Relaxed point defects in CaMg2N2 (P-3m1)

Each is one defect in a periodic cell, named by the atoms that it adds and removes. Nearby atoms may have rearranged, and its site needn't be the most stable one. Unless it was free, the lattice is the bulk crystal's, which may come from another functional.

One N vacancy (Ca18Mg36N35, charge +2, atomic moments summing to 0.3 μB), loosely relaxed in r2SCAN:
89
Lattice="10.5897 0 0 5.2949 9.171 0 0 0 12.1125" pbc="T T T"
Ca 10.59 6.124 0.005
Ca 8.836 9.164 0.007
Ca 12.345 9.164 0.007
N 5.295 1.02 1.617
N 3.539 4.08 1.601
N 7.049 4.082 1.599
N 5.296 7.12 1.599
N 8.824 7.13 1.62
N 12.357 7.131 1.618
N 1.769 1.014 1.663
N 8.821 1.015 1.661
N 10.59 4.082 1.664
Mg 10.589 2.037 2.008
Mg 3.558 2.071 2.145
Mg 7.03 2.072 2.145
Mg 8.779 5.101 2.145
Mg 12.399 5.101 2.147
Mg 7.044 8.107 2.144
Mg 14.136 8.106 2.144
Mg 5.294 5.093 2.164
Mg 10.589 8.15 2.179
Mg 1.951 0.91 3.798
Mg 8.642 0.912 3.797
Mg 10.589 4.291 3.798
Mg 5.296 1.009 3.87
Mg 3.541 4.081 3.868
Mg 7.051 4.08 3.866
Mg 5.295 7.121 3.865
Mg 8.834 7.137 3.871
Mg 12.349 7.137 3.871
N 3.53 2.05 4.438
N 7.06 2.051 4.438
N 5.296 5.094 4.436
N 8.811 5.087 4.443
N 12.366 5.085 4.44
N 7.047 8.142 4.442
N 14.134 8.144 4.439
N 10.591 8.15 4.434
Ca 5.295 3.055 6.067
Ca 3.53 6.114 6.065
Ca 7.064 6.116 6.062
Ca 10.593 6.131 6.099
Ca 8.84 9.165 6.098
Ca 12.344 9.164 6.099
Ca 1.881 3.122 6.16
Ca 8.716 3.121 6.154
Ca 5.297 9.043 6.154
N 1.764 1.019 7.665
N 5.295 1.01 7.692
N 8.827 1.019 7.668
N 3.526 4.073 7.682
N 7.067 4.07 7.68
N 10.59 4.073 7.664
N 5.294 7.14 7.681
N 8.833 7.137 7.692
N 12.349 7.136 7.693
Mg 10.59 2.036 8.223
Mg 5.298 5.095 8.241
Mg 3.547 2.02 8.269
Mg 7.044 2.02 8.268
Mg 8.831 5.117 8.268
Mg 12.348 5.117 8.269
Mg 7.082 8.144 8.267
Mg 14.097 8.146 8.269
Mg 10.59 8.151 8.268
Mg 1.76 1.022 9.937
Mg 8.831 1.021 9.938
Mg 3.537 4.078 9.919
Mg 7.057 4.078 9.918
Mg 10.591 4.068 9.936
Mg 5.297 7.128 9.918
Mg 5.297 1.01 9.953
Mg 8.833 7.136 9.954
Mg 12.349 7.138 9.954
N 3.528 2.038 10.494
N 7.064 2.039 10.495
N 10.59 2.037 10.513
N 5.296 5.094 10.474
N 8.826 5.089 10.494
N 12.355 5.09 10.494
N 7.057 8.153 10.494
N 10.59 8.151 10.519
N 14.124 8.152 10.495
Ca 1.805 3.077 12.058
Ca 5.293 3.072 12.083
Ca 8.786 3.076 12.06
Ca 3.543 6.103 12.084
Ca 7.047 6.105 12.081
Ca 5.294 9.126 12.059

One Mg vacancy (Ca18Mg35N36, charge -1, atomic moments summing to 0.7 μB), loosely relaxed in r2SCAN:
89
Lattice="10.5897 0 0 5.2949 9.171 0 0 0 12.1125" pbc="T T T"
Ca 10.609 0.074 0.142
Ca 8.913 3.035 0.162
Ca 12.249 3.002 0.195
N 1.898 0.935 1.557
N 8.674 0.928 1.577
N 5.31 1.008 1.619
N 3.526 4.076 1.633
N 7.066 4.083 1.632
N 10.586 4.23 1.551
N 5.302 7.137 1.631
N 8.834 7.142 1.612
N 12.351 7.154 1.617
Mg 3.569 2.028 2.192
Mg 7.011 2.056 2.206
Mg 5.293 5.095 2.174
Mg 8.83 5.145 2.19
Mg 12.355 5.138 2.19
Mg 7.101 8.123 2.191
Mg 10.585 8.148 2.183
Mg 14.106 8.099 2.204
Mg 1.599 1.112 3.708
Mg 8.976 1.106 3.746
Mg 10.587 3.878 3.694
Mg 5.294 1.016 3.894
Mg 3.529 4.079 3.87
Mg 7.072 4.085 3.873
Mg 5.304 7.138 3.875
Mg 8.831 7.137 3.89
Mg 12.352 7.134 3.892
N 3.51 2.038 4.392
N 7.078 2.038 4.398
N 5.299 5.096 4.436
N 8.839 5.083 4.403
N 12.343 5.077 4.395
N 7.055 8.17 4.401
N 10.594 8.154 4.42
N 14.129 8.168 4.399
N 10.59 2.036 4.666
Ca 3.462 0.039 5.985
Ca 7.119 0.034 5.999
Ca 10.595 0.022 6.04
Ca 8.847 3.05 6.036
Ca 12.335 3.046 6.033
Ca 10.59 6.032 5.982
Ca 5.292 3.073 6.079
Ca 3.541 6.104 6.079
Ca 7.053 6.11 6.088
N 5.293 1.033 7.649
N 1.763 1.018 7.698
N 8.827 1.021 7.696
N 3.534 4.079 7.686
N 7.056 4.075 7.689
N 10.588 4.073 7.697
N 5.291 7.128 7.692
N 8.816 7.128 7.66
N 12.368 7.125 7.653
Mg 3.519 2.035 8.236
Mg 7.067 2.031 8.239
Mg 10.59 2.037 8.23
Mg 8.831 5.087 8.241
Mg 12.346 5.085 8.236
Mg 7.056 8.16 8.241
Mg 10.592 8.152 8.154
Mg 14.118 8.162 8.242
Mg 5.293 5.091 8.285
Mg 5.292 1.005 9.897
Mg 8.84 7.138 9.901
Mg 12.34 7.135 9.898
Mg 1.758 1.033 9.962
Mg 8.833 1.025 9.958
Mg 3.49 4.051 9.962
Mg 7.092 4.058 9.959
Mg 10.597 4.064 9.962
Mg 5.296 7.165 9.957
N 3.545 2.02 10.476
N 7.048 2.024 10.482
N 10.584 2.034 10.542
N 5.292 5.092 10.509
N 8.832 5.11 10.481
N 12.349 5.115 10.477
N 14.103 8.147 10.485
N 7.077 8.15 10.483
N 10.592 8.156 10.463
Ca 5.286 3.049 12.08
Ca 7.074 6.119 12.088
Ca 10.583 6.113 12.096
Ca 14.107 6.108 12.085
Ca 8.824 9.158 12.087
Ca 12.332 9.154 12.053

One interstitial N atom (Ca18Mg36N37, charge +1, atomic moments summing to 1.4 μB), loosely relaxed in r2SCAN:
91
Lattice="10.5897 0 0 5.2949 9.171 0 0 0 12.1125" pbc="T T T"
Ca 3.528 0 0.002
Ca 7.06 0.002 0.001
N 1.803 0.988 1.587
N 5.295 1.018 1.612
N 8.785 0.984 1.58
N 3.538 4.08 1.603
N 7.052 4.083 1.604
N 5.296 7.114 1.606
N 8.835 7.113 1.617
N 12.346 7.114 1.615
N 10.591 4.042 1.667
Mg 10.586 1.979 1.985
Mg 3.56 2.067 2.131
Mg 7.027 2.069 2.126
Mg 7.058 8.093 2.126
Mg 14.123 8.089 2.127
Mg 5.293 5.091 2.168
Mg 8.811 5.081 2.163
Mg 12.37 5.082 2.16
Mg 10.589 8.148 2.172
Mg 1.942 0.907 3.77
Mg 8.641 0.901 3.762
Mg 5.294 1.016 3.867
Mg 3.536 4.08 3.86
Mg 7.056 4.08 3.86
Mg 10.591 4.173 3.872
Mg 5.295 7.129 3.863
Mg 8.838 7.124 3.872
Mg 12.346 7.123 3.871
N 10.579 1.674 4.035
N 3.53 2.046 4.426
N 7.058 2.045 4.423
N 5.296 5.093 4.437
N 8.813 5.085 4.436
N 12.366 5.085 4.432
N 7.066 8.132 4.427
N 14.113 8.132 4.428
N 10.591 8.153 4.431
N 10.603 2.349 5.13
Ca 5.299 3.058 6.054
Ca 7.06 6.145 6.053
Ca 10.592 6.111 6.096
Ca 14.121 6.142 6.051
Ca 5.299 9.136 6.101
Ca 8.834 9.168 6.087
Ca 12.342 9.168 6.089
Ca 8.677 3.148 6.181
Ca 1.92 3.154 6.191
N 1.781 1.034 7.693
N 5.295 1.018 7.684
N 8.814 1.033 7.688
N 3.54 4.088 7.703
N 7.054 4.087 7.7
N 10.59 4.126 7.737
N 5.293 7.149 7.666
N 8.825 7.151 7.685
N 12.358 7.152 7.686
Mg 10.591 2.067 8.197
Mg 5.296 5.107 8.236
Mg 7.065 8.163 8.25
Mg 3.556 2.025 8.281
Mg 7.037 2.026 8.276
Mg 8.827 5.137 8.283
Mg 12.353 5.138 8.283
Mg 10.59 8.153 8.255
Mg 14.114 8.164 8.255
Mg 1.755 1.034 9.928
Mg 8.837 1.032 9.926
Mg 3.539 4.085 9.919
Mg 7.054 4.087 9.919
Mg 10.591 4.084 9.935
Mg 5.297 7.133 9.918
Mg 8.824 7.152 9.949
Mg 5.298 1.012 9.954
Mg 12.358 7.155 9.95
N 3.534 2.046 10.495
N 7.059 2.047 10.491
N 10.589 2.048 10.518
N 5.295 5.103 10.483
N 8.816 5.105 10.505
N 12.366 5.106 10.504
N 7.053 8.159 10.482
N 10.59 8.156 10.496
N 14.129 8.158 10.487
Ca 1.792 3.07 12.07
Ca 5.295 3.07 12.076
Ca 8.795 3.072 12.071
Ca 3.532 6.094 12.087
Ca 7.057 6.098 12.087
Ca 10.591 6.123 12.111
Ca 5.299 9.116 12.05

One interstitial N atom (Ca18Mg36N37, charge +3), loosely relaxed in r2SCAN:
91
Lattice="10.5897 0 0 5.2949 9.171 0 0 0 12.1125" pbc="T T T"
Ca 10.591 6.117 0.001
N 5.294 1.024 1.612
N 8.799 1.003 1.644
N 3.545 4.086 1.591
N 7.044 4.088 1.594
N 5.297 7.114 1.595
N 8.833 7.128 1.623
N 12.353 7.126 1.623
N 1.791 1 1.653
N 10.588 4.062 1.691
Mg 10.588 2.009 1.965
Mg 3.577 2.097 2.127
Mg 7.01 2.096 2.123
Mg 8.771 5.093 2.127
Mg 12.408 5.091 2.13
Mg 7.041 8.071 2.114
Mg 14.141 8.074 2.114
Mg 5.293 5.093 2.154
Mg 10.594 8.161 2.17
Mg 2.067 0.84 3.772
Mg 8.526 0.841 3.766
Mg 10.592 4.373 3.812
Mg 5.297 1.024 3.876
Mg 3.544 4.083 3.865
Mg 7.041 4.084 3.864
Mg 5.294 7.111 3.864
Mg 8.853 7.138 3.864
Mg 12.338 7.135 3.867
N 10.589 1.455 4.095
N 3.537 2.054 4.437
N 7.055 2.057 4.435
N 5.292 5.096 4.437
N 8.797 5.101 4.441
N 12.378 5.1 4.439
N 7.059 8.117 4.437
N 14.123 8.122 4.432
N 10.592 8.158 4.433
N 10.599 2.394 4.851
Ca 5.297 3.059 6.058
Ca 7.057 6.124 6.076
Ca 10.594 6.144 6.142
Ca 14.119 6.128 6.073
Ca 8.861 9.166 6.131
Ca 12.323 9.167 6.126
Ca 8.688 3.149 6.19
Ca 1.905 3.152 6.192
Ca 5.293 9.066 6.171
N 1.764 1.032 7.663
N 5.296 1.016 7.697
N 8.826 1.031 7.663
N 3.53 4.08 7.688
N 7.06 4.082 7.686
N 10.591 4.101 7.699
N 5.297 7.145 7.673
N 8.831 7.149 7.696
N 12.348 7.151 7.697
Mg 10.589 2.058 8.223
Mg 5.293 5.103 8.242
Mg 3.553 2.026 8.278
Mg 7.037 2.027 8.275
Mg 8.829 5.135 8.284
Mg 12.352 5.136 8.286
Mg 7.079 8.153 8.271
Mg 10.59 8.159 8.291
Mg 14.101 8.151 8.27
Mg 1.759 1.031 9.936
Mg 8.834 1.033 9.934
Mg 3.535 4.084 9.917
Mg 7.058 4.083 9.917
Mg 10.591 4.081 9.941
Mg 5.294 7.133 9.912
Mg 5.296 1.021 9.959
Mg 8.828 7.148 9.958
Mg 12.355 7.147 9.958
N 3.524 2.048 10.497
N 7.066 2.047 10.492
N 10.592 2.044 10.514
N 5.296 5.101 10.466
N 8.821 5.101 10.5
N 12.36 5.099 10.502
N 7.053 8.162 10.496
N 10.592 8.16 10.526
N 14.127 8.165 10.495
Ca 5.293 9.118 12.036
Ca 3.545 0.001 12.102
Ca 7.05 0.003 12.103
Ca 1.793 3.09 12.054
Ca 5.295 3.075 12.064
Ca 8.793 3.09 12.05
Ca 3.541 6.097 12.067
Ca 7.048 6.095 12.067

One interstitial N atom (Ca18Mg36N37, charge -1), loosely relaxed in r2SCAN:
91
Lattice="10.5897 0 0 5.2949 9.171 0 0 0 12.1125" pbc="T T T"
Ca 7.066 0.002 0.004
Ca 12.332 3.042 0.014
Ca 7.076 6.127 0.042
N 8.706 0.949 1.542
N 1.742 1.048 1.603
N 5.258 1.008 1.593
N 10.604 4.045 1.595
N 3.542 4.083 1.615
N 7.069 4.088 1.619
N 5.309 7.133 1.621
N 8.811 7.125 1.633
N 12.325 7.105 1.593
Mg 10.464 1.969 2.066
Mg 6.985 2.07 2.129
Mg 14.109 8.067 2.125
Mg 3.511 2.039 2.177
Mg 5.305 5.099 2.181
Mg 8.873 5.065 2.206
Mg 12.347 5.077 2.177
Mg 10.57 8.141 2.164
Mg 7.058 8.207 2.208
Mg 8.545 0.856 3.753
Mg 5.254 1.003 3.861
Mg 1.705 1.136 3.924
Mg 10.663 3.965 3.924
Mg 3.542 4.081 3.871
Mg 7.076 4.068 3.866
Mg 5.296 7.147 3.868
Mg 8.815 7.127 3.873
Mg 12.318 7.106 3.862
N 10.193 1.821 4.053
N 6.961 2.024 4.402
N 3.552 2.054 4.407
N 5.317 5.106 4.431
N 8.856 5.068 4.427
N 12.382 5.104 4.407
N 10.573 8.144 4.421
N 14.06 8.073 4.399
N 7.05 8.191 4.426
N 10.999 2.269 5.19
Ca 8.884 2.968 5.947
Ca 3.473 0.032 6.044
Ca 10.544 0.091 5.952
Ca 5.333 3.048 6.028
Ca 10.589 6.054 6.048
Ca 14.133 6.154 6.028
Ca 7.061 6.111 6.077
Ca 12.306 9.145 6.096
Ca 1.966 3.172 6.247
N 5.325 1.016 7.684
N 8.837 1.027 7.673
N 7.066 4.084 7.682
N 5.307 7.135 7.686
N 8.813 7.126 7.673
N 12.368 7.162 7.684
N 1.849 1.024 7.775
N 3.58 4.106 7.762
N 10.636 4.148 7.775
Mg 10.636 2.065 8.119
Mg 7.087 2.057 8.231
Mg 5.314 5.106 8.239
Mg 8.839 5.074 8.229
Mg 10.568 8.139 8.233
Mg 7.052 8.175 8.23
Mg 14.15 8.167 8.23
Mg 3.593 2.03 8.293
Mg 12.38 5.154 8.292
Mg 1.775 1.039 9.919
Mg 5.338 1.007 9.935
Mg 8.862 1.041 9.911
Mg 3.541 4.082 9.935
Mg 7.061 4.093 9.927
Mg 10.611 4.073 9.92
Mg 5.312 7.127 9.931
Mg 8.807 7.122 9.923
Mg 12.365 7.177 9.934
N 3.568 2.042 10.51
N 7.078 2.049 10.479
N 10.604 2.044 10.521
N 5.303 5.099 10.51
N 8.825 5.092 10.505
N 12.376 5.125 10.509
N 10.58 8.147 10.475
N 7.06 8.154 10.507
N 14.138 8.162 10.478
Ca 3.529 0.009 12.095
Ca 5.264 3.066 12.088
Ca 8.804 3.073 12.065
Ca 3.524 6.083 12.085
Ca 10.597 6.108 12.095
Ca 5.298 9.145 12.068

One interstitial N atom (Ca18Mg36N37, charge -3), loosely relaxed in r2SCAN:
91
Lattice="10.5897 0 0 5.2949 9.171 0 0 0 12.1125" pbc="T T T"
Ca 5.298 3.058 0.055
N 1.886 1.088 1.19
N 8.705 1.085 1.18
N 5.294 6.996 1.179
N 5.297 1.018 1.627
N 10.59 4.025 1.638
N 3.53 4.078 1.626
N 7.062 4.078 1.624
N 8.781 7.157 1.64
N 12.396 7.157 1.638
Mg 10.59 1.771 1.989
Mg 6.831 8.285 1.989
Mg 14.348 8.283 1.994
Mg 3.461 1.997 2.174
Mg 7.134 1.996 2.172
Mg 8.831 5.097 2.193
Mg 12.348 5.097 2.193
Mg 5.295 5.18 2.172
Mg 10.588 8.145 2.194
N 0.001 -0.001 3.011
Mg 5.299 1.03 3.831
Mg 3.543 4.074 3.831
Mg 7.052 4.07 3.83
Mg 10.59 3.993 3.858
Mg 8.753 7.175 3.859
Mg 12.425 7.172 3.855
Mg 1.537 0.886 4.034
Mg 9.057 0.883 4.039
Mg 5.294 7.403 4.04
N 3.491 2.015 4.391
N 7.106 2.013 4.391
N 5.298 5.148 4.392
N 8.82 5.092 4.399
N 12.36 5.09 4.398
N 10.59 8.156 4.398
N 10.592 2.175 4.847
N 7.18 8.085 4.849
N 13.998 8.083 4.841
Ca 5.296 3.056 6.042
Ca 10.588 6.111 5.971
Ca 8.826 3.073 6.056
Ca 12.355 3.073 6.058
Ca 7.075 6.106 6.059
Ca 14.102 6.106 6.059
Ca 8.839 9.163 6.056
Ca 12.34 9.157 6.062
Ca 0.001 0.002 6.227
N 1.777 1.024 7.724
N 5.295 1.026 7.675
N 8.814 1.028 7.724
N 3.537 4.073 7.676
N 7.057 4.073 7.675
N 10.59 4.106 7.713
N 5.295 7.12 7.723
N 8.853 7.119 7.712
N 12.333 7.121 7.712
Mg 3.532 2.039 8.233
Mg 7.055 2.04 8.232
Mg 10.589 2.067 8.234
Mg 5.296 5.09 8.232
Mg 8.835 5.101 8.233
Mg 12.343 5.101 8.232
Mg 7.085 8.134 8.234
Mg 10.59 8.138 8.233
Mg 14.096 8.139 8.237
Mg 1.787 1.032 9.907
Mg 5.297 1.035 9.908
Mg 8.802 1.033 9.91
Mg 3.545 4.068 9.909
Mg 7.048 4.069 9.909
Mg 10.59 4.082 9.913
Mg 5.297 7.106 9.91
Mg 8.83 7.13 9.912
Mg 12.351 7.131 9.912
N 3.552 2.049 10.432
N 7.036 2.052 10.431
N 10.59 2.052 10.42
N 5.295 5.067 10.432
N 7.073 8.144 10.42
N 14.108 8.144 10.42
N 8.828 5.097 10.465
N 12.351 5.096 10.464
N 10.589 8.147 10.465
Ca 5.294 9.17 11.911
Ca 3.546 0.013 12.081
Ca 7.045 0.007 12.082
Ca 1.782 3.065 12.081
Ca 8.812 3.066 12.083
Ca 3.529 6.096 12.083
Ca 7.062 6.099 12.083
Ca 10.59 6.115 12.098

One interstitial N atom (Ca18Mg36N37, charge +2, atomic moments summing to 0.7 μB), loosely relaxed in r2SCAN:
91
Lattice="10.5897 0 0 5.2949 9.171 0 0 0 12.1125" pbc="T T T"
Ca 3.534 0.005 0.005
Ca 10.588 6.13 0.004
N 1.811 0.987 1.613
N 5.307 1.022 1.612
N 8.805 0.99 1.637
N 3.543 4.085 1.594
N 7.055 4.083 1.597
N 5.297 7.113 1.596
N 8.837 7.116 1.628
N 12.348 7.124 1.607
N 10.599 4.052 1.696
Mg 10.608 1.986 2.007
Mg 3.578 2.082 2.119
Mg 7.032 2.078 2.134
Mg 8.793 5.083 2.145
Mg 12.399 5.096 2.142
Mg 7.05 8.078 2.113
Mg 14.129 8.073 2.121
Mg 5.297 5.091 2.156
Mg 10.596 8.157 2.172
Mg 8.59 0.849 3.782
Mg 2.01 0.873 3.754
Mg 10.611 4.316 3.835
Mg 5.298 1.02 3.872
Mg 3.543 4.083 3.866
Mg 7.051 4.077 3.868
Mg 5.291 7.116 3.865
Mg 8.85 7.138 3.865
Mg 12.344 7.128 3.876
N 10.584 1.5 4.11
N 7.059 2.047 4.431
N 3.535 2.05 4.427
N 5.304 5.09 4.431
N 8.804 5.101 4.444
N 12.387 5.108 4.444
N 7.06 8.121 4.432
N 14.111 8.102 4.438
N 10.589 8.158 4.434
N 10.567 2.445 4.939
Ca 14.116 6.133 6.047
Ca 3.547 0.002 6.106
Ca 5.292 3.063 6.055
Ca 7.052 6.13 6.067
Ca 10.595 6.143 6.131
Ca 5.274 9.089 6.131
Ca 12.328 9.159 6.11
Ca 8.674 3.142 6.186
Ca 1.903 3.159 6.178
N 1.766 1.034 7.665
N 5.292 1.018 7.685
N 8.817 1.034 7.679
N 3.533 4.086 7.695
N 7.055 4.089 7.697
N 10.589 4.114 7.715
N 5.294 7.149 7.673
N 8.828 7.151 7.688
N 12.346 7.151 7.697
Mg 10.591 2.062 8.213
Mg 5.291 5.107 8.242
Mg 3.549 2.03 8.267
Mg 7.032 2.028 8.275
Mg 8.827 5.136 8.285
Mg 12.353 5.133 8.284
Mg 7.072 8.16 8.255
Mg 10.585 8.162 8.278
Mg 14.102 8.156 8.261
Mg 1.753 1.036 9.928
Mg 8.833 1.032 9.931
Mg 3.534 4.08 9.921
Mg 7.052 4.086 9.915
Mg 10.591 4.085 9.931
Mg 5.298 7.133 9.914
Mg 5.293 1.018 9.952
Mg 8.823 7.15 9.954
Mg 12.349 7.151 9.955
N 3.528 2.043 10.485
N 7.06 2.048 10.491
N 10.587 2.048 10.515
N 5.292 5.101 10.476
N 8.817 5.101 10.505
N 12.361 5.103 10.503
N 7.053 8.164 10.483
N 10.587 8.159 10.508
N 14.126 8.158 10.487
Ca 5.303 9.122 12.042
Ca 7.051 0 12.108
Ca 1.795 3.067 12.061
Ca 5.3 3.075 12.073
Ca 8.803 3.07 12.064
Ca 3.543 6.095 12.074
Ca 7.051 6.096 12.073

One interstitial N atom (Ca18Mg36N37, charge -2, atomic moments summing to 0.7 μB), loosely relaxed in r2SCAN:
91
Lattice="10.5897 0 0 5.2949 9.171 0 0 0 12.1125" pbc="T T T"
Ca 5.297 3.057 0.034
N 1.852 1.07 1.281
N 8.741 1.067 1.278
N 5.295 7.025 1.272
N 5.298 1.017 1.622
N 10.591 4.038 1.634
N 3.528 4.076 1.622
N 7.063 4.076 1.62
N 8.791 7.152 1.635
N 12.387 7.153 1.635
Mg 10.591 1.864 2.044
Mg 6.903 8.24 2.045
Mg 14.276 8.236 2.049
Mg 3.484 2.01 2.171
Mg 7.11 2.009 2.172
Mg 5.295 5.148 2.169
Mg 8.828 5.096 2.187
Mg 12.352 5.096 2.188
Mg 10.588 8.148 2.188
N 0.001 -0.001 3.013
Mg 5.298 1.023 3.841
Mg 3.534 4.076 3.841
Mg 7.058 4.074 3.84
Mg 10.59 4.022 3.858
Mg 8.776 7.163 3.856
Mg 12.403 7.161 3.856
Mg 1.611 0.934 3.978
Mg 8.983 0.931 3.982
Mg 5.294 7.307 3.984
N 3.498 2.019 4.391
N 7.095 2.018 4.393
N 5.297 5.133 4.393
N 8.822 5.096 4.406
N 12.357 5.095 4.405
N 10.589 8.153 4.405
N 14.034 8.101 4.747
N 10.592 2.145 4.755
N 7.144 8.103 4.75
Ca 5.294 3.057 6.044
Ca 10.588 6.114 5.994
Ca 8.834 3.068 6.053
Ca 12.348 3.069 6.054
Ca 7.074 6.115 6.056
Ca 14.102 6.114 6.056
Ca 8.83 9.16 6.052
Ca 12.35 9.156 6.056
Ca 0.001 -0.001 6.202
N 1.775 1.024 7.712
N 5.295 1.023 7.669
N 8.816 1.025 7.712
N 3.534 4.076 7.671
N 7.057 4.074 7.669
N 10.59 4.098 7.7
N 5.295 7.123 7.712
N 8.844 7.123 7.699
N 12.339 7.123 7.699
Mg 3.533 2.04 8.229
Mg 7.056 2.039 8.229
Mg 10.59 2.061 8.236
Mg 5.295 5.09 8.23
Mg 8.833 5.1 8.233
Mg 12.345 5.099 8.233
Mg 7.079 8.139 8.237
Mg 10.59 8.141 8.233
Mg 14.101 8.141 8.238
Mg 1.783 1.03 9.906
Mg 5.297 1.03 9.91
Mg 8.806 1.03 9.907
Mg 3.541 4.07 9.91
Mg 7.052 4.072 9.909
Mg 10.592 4.081 9.913
Mg 5.297 7.111 9.908
Mg 8.83 7.13 9.914
Mg 12.352 7.132 9.914
N 3.548 2.046 10.443
N 7.042 2.049 10.444
N 10.589 2.048 10.432
N 5.295 5.073 10.442
N 7.07 8.146 10.431
N 14.111 8.146 10.431
N 8.829 5.095 10.472
N 12.352 5.097 10.472
N 10.59 8.147 10.472
Ca 0 0 11.939
Ca 3.536 0.015 12.086
Ca 7.055 0.011 12.087
Ca 1.784 3.057 12.083
Ca 8.812 3.056 12.086
Ca 3.539 6.102 12.087
Ca 7.053 6.102 12.085
Ca 10.59 6.114 12.096

N in place of one Ca atom (Ca17Mg36N37, charge +1), loosely relaxed in r2SCAN:
90
Lattice="10.5897 0 0 5.2949 9.171 0 0 0 12.1125" pbc="T T T"
N 9.516 0.587 0.71
N 5.36 1.005 1.608
N 8.82 1.033 1.581
N 7.106 4.048 1.604
N 3.562 4.058 1.606
N 10.589 4.078 1.598
N 12.358 7.133 1.593
N 8.809 7.15 1.588
N 1.892 1.058 1.697
N 5.335 7.006 1.684
Mg 6.966 8.212 2.017
Mg 3.6 2.05 2.176
Mg 6.922 2.127 2.245
Mg 10.879 2.141 2.213
Mg 5.312 5.026 2.18
Mg 8.822 5.115 2.172
Mg 12.393 5.072 2.163
Mg 14.177 7.848 2.207
Mg 10.58 8.152 2.167
Mg 8.778 7.167 3.833
Mg 1.855 0.959 3.878
Mg 5.309 0.984 3.923
Mg 3.55 4.063 3.891
Mg 7.099 4.098 3.929
Mg 10.581 4.114 3.877
Mg 5.397 7.091 3.882
Mg 12.323 7.127 3.873
Mg 8.866 0.997 4.031
N 10.62 2.032 4.331
N 14.145 8.13 4.325
N 3.573 2.027 4.448
N 7.104 2.021 4.372
N 5.321 5.066 4.447
N 8.835 5.118 4.42
N 12.368 5.089 4.411
N 10.582 8.139 4.416
N 7.072 8.148 4.495
Ca 1.787 3.039 6.038
Ca 3.564 6.106 6.037
Ca 10.577 6.128 6.037
Ca 5.298 3.058 6.136
Ca 8.837 3.077 6.101
Ca 7.084 6.122 6.083
Ca 5.367 9.136 6.103
Ca 8.838 9.152 6.08
Ca 12.34 9.156 6.099
N 1.75 1.001 7.65
N 8.845 1.006 7.574
N 10.601 4.076 7.638
N 12.363 7.13 7.64
N 5.314 1.016 7.7
N 3.551 4.065 7.669
N 7.075 4.064 7.698
N 8.854 7.117 7.654
N 5.304 7.158 7.65
Mg 10.58 2.029 8.228
Mg 8.833 5.091 8.225
Mg 12.385 5.081 8.172
Mg 10.595 8.149 8.222
Mg 14.125 8.165 8.229
Mg 3.479 2.003 8.268
Mg 7.141 1.993 8.294
Mg 5.3 5.158 8.268
Mg 7.094 8.134 8.26
Mg 5.283 1.02 9.903
Mg 3.543 4.07 9.893
Mg 7.059 4.088 9.902
Mg 10.633 4.123 9.864
Mg 8.867 7.111 9.904
Mg 12.337 7.076 9.863
Mg 1.662 0.941 10.025
Mg 5.313 7.264 10.029
Mg 8.953 0.947 10.129
N 10.597 2.147 10.413
N 7.158 8.094 10.418
N 14.03 8.093 10.415
N 3.513 2.024 10.492
N 7.098 2.016 10.524
N 5.301 5.117 10.489
N 8.855 5.086 10.473
N 12.376 5.084 10.455
N 10.613 8.134 10.471
Ca 1.791 3.029 12.037
Ca 8.869 3.2 11.981
Ca 3.566 6.102 12.029
Ca 12.242 9.064 11.982
Ca 5.31 3.049 12.052
Ca 10.606 6.107 12.101
Ca 7.042 6.167 12.075
Ca 8.769 9.158 12.071

N in place of one Ca atom (Ca17Mg36N37, charge -1, atomic moments summing to 1.3 μB), loosely relaxed in r2SCAN:
90
Lattice="10.5897 0 0 5.2949 9.171 0 0 0 12.1125" pbc="T T T"
N 9.204 0.875 0.644
N 5.312 1.004 1.617
N 10.575 4.049 1.598
N 3.554 4.058 1.619
N 7.08 4.055 1.618
N 8.789 7.148 1.589
N 12.357 7.132 1.601
N 1.867 1.06 1.702
N 5.302 7.015 1.705
N 8.718 1.011 1.838
Mg 6.931 8.219 2.044
Mg 10.708 2 2.125
Mg 3.569 2.052 2.191
Mg 6.935 2.099 2.236
Mg 5.301 5.043 2.191
Mg 8.812 5.109 2.175
Mg 12.384 5.061 2.157
Mg 14.186 8.019 2.162
Mg 10.567 8.146 2.176
Mg 10.588 4.051 3.844
Mg 8.766 7.161 3.828
Mg 1.811 0.994 3.874
Mg 5.285 0.994 3.918
Mg 3.551 4.058 3.912
Mg 7.071 4.089 3.916
Mg 5.344 7.094 3.881
Mg 12.35 7.124 3.855
Mg 8.835 0.996 3.983
N 7.062 2.029 4.407
N 10.6 2.02 4.375
N 8.829 5.101 4.398
N 12.358 5.079 4.4
N 10.574 8.134 4.402
N 14.126 8.121 4.385
N 3.554 2.027 4.477
N 5.312 5.068 4.478
N 7.06 8.147 4.479
Ca 10.578 6.104 6.008
Ca 1.759 3.026 6.058
Ca 8.834 3.055 6.07
Ca 3.553 6.136 6.063
Ca 7.067 6.116 6.074
Ca 5.335 9.143 6.063
Ca 8.818 9.155 6.072
Ca 12.355 9.155 6.074
Ca 5.339 3.029 6.152
N 8.855 0.999 7.43
N 1.762 0.999 7.65
N 10.594 4.074 7.626
N 8.849 7.113 7.645
N 12.356 7.128 7.631
N 5.331 1.009 7.72
N 7.078 4.05 7.72
N 3.546 4.06 7.689
N 5.307 7.143 7.657
Mg 8.836 5.085 8.218
Mg 12.37 5.085 8.181
Mg 7.086 8.133 8.24
Mg 10.598 8.139 8.218
Mg 7.238 1.933 8.343
Mg 3.5 2.001 8.269
Mg 10.531 1.995 8.255
Mg 5.297 5.137 8.271
Mg 14.124 8.223 8.257
Mg 5.302 1.018 9.921
Mg 3.527 4.076 9.92
Mg 7.055 4.066 9.916
Mg 10.628 4.102 9.863
Mg 8.864 7.11 9.908
Mg 12.351 7.088 9.869
Mg 1.692 0.951 9.991
Mg 5.311 7.233 10
N 10.66 2.151 10.383
N 14.054 8.045 10.396
N 7.15 8.095 10.406
Mg 9.138 0.847 10.534
N 3.523 2.023 10.496
N 7.107 2.009 10.549
N 5.302 5.107 10.497
N 8.844 5.087 10.465
N 12.361 5.089 10.465
N 10.609 8.134 10.477
Ca 8.826 3.22 12.026
Ca 12.24 9.093 12.048
Ca 3.451 0 12.094
Ca 1.738 2.994 12.064
Ca 5.294 3.05 12.08
Ca 3.565 6.15 12.065
Ca 10.603 6.105 12.089
Ca 7.015 6.183 12.094
